Relaxed point defects in GeV2Ru (F-43m)

Each is one defect in a periodic cell, named by the atoms that it adds and removes. Nearby atoms may have rearranged, and its site needn't be the most stable one. Unless it was free, the lattice is the bulk crystal's, which may come from another functional.

One V vacancy (Ge16Ru16V31, net moment 29.8 μB), relaxed in r2SCAN:
63
Lattice="-6.0117 6.0117 -6.0117 6.0117 6.0117 -6.0117 6.0117 -6.0117 -6.0117" pbc="T T T"
V 4.53 4.53 -16.524
V 3.014 3.014 -15.026
Ge 5.998 3 -15.015
Ge 3 5.998 -15.015
V 4.487 1.495 -13.505
V 1.495 4.487 -13.505
Ru 4.491 4.491 -13.508
V 2.95 0.056 -11.968
V 0.056 2.95 -11.968
V 6.009 3.014 -12.032
V 3.014 6.009 -12.032
Ge 5.998 5.998 -12.017
Ge 0.083 0.083 -11.94
Ge 2.922 2.922 -11.94
V 4.487 -1.481 -10.528
Ru 4.559 1.503 -10.52
V 7.515 1.503 -10.52
Ru 10.471 1.503 -10.52
V -1.481 4.487 -10.528
V 4.487 4.487 -10.513
Ru 1.503 4.559 -10.52
V 1.503 7.515 -10.52
Ru 1.503 10.471 -10.52
V 0.056 0.056 -9.073
Ge 2.922 0.083 -9.101
Ge 0.083 2.922 -9.101
V 2.95 2.95 -9.073
V 3.014 -3.003 -9.009
Ge 5.998 -2.992 -9.023
V 6.009 -0.008 -9.009
V -3.003 3.014 -9.009
Ge 6.018 3.02 -9.003
Ge -2.992 5.998 -9.023
V -0.008 6.009 -9.009
Ge 3.02 6.018 -9.003
V 6.003 6.003 -9.015
V 4.53 -4.501 -7.493
V 1.495 -1.481 -7.536
Ru 4.491 -1.485 -7.532
V -1.481 1.495 -7.536
Ru 1.503 1.503 -7.465
V 4.487 1.511 -7.536
Ru 7.515 1.503 -7.515
V -4.501 4.53 -7.493
Ru -1.485 4.491 -7.532
V 1.511 4.487 -7.536
Ru 4.527 4.527 -7.497
Ru 1.503 7.515 -7.515
Ge 3 -2.992 -6.026
V 3.014 -0.008 -6.014
Ge 5.998 0.006 -6.026
Ge -2.992 3 -6.026
V -0.008 3.014 -6.014
Ge 3.02 3.02 -6.006
V 6.003 3.009 -6.02
Ge 0.006 5.998 -6.026
V 3.009 6.003 -6.02
Ru 1.503 -1.503 -4.509
Ru -1.503 1.503 -4.509
V 1.503 1.503 -4.509
Ru 4.509 1.503 -4.509
Ru 1.503 4.509 -4.509
Ru 1.503 1.503 -1.553
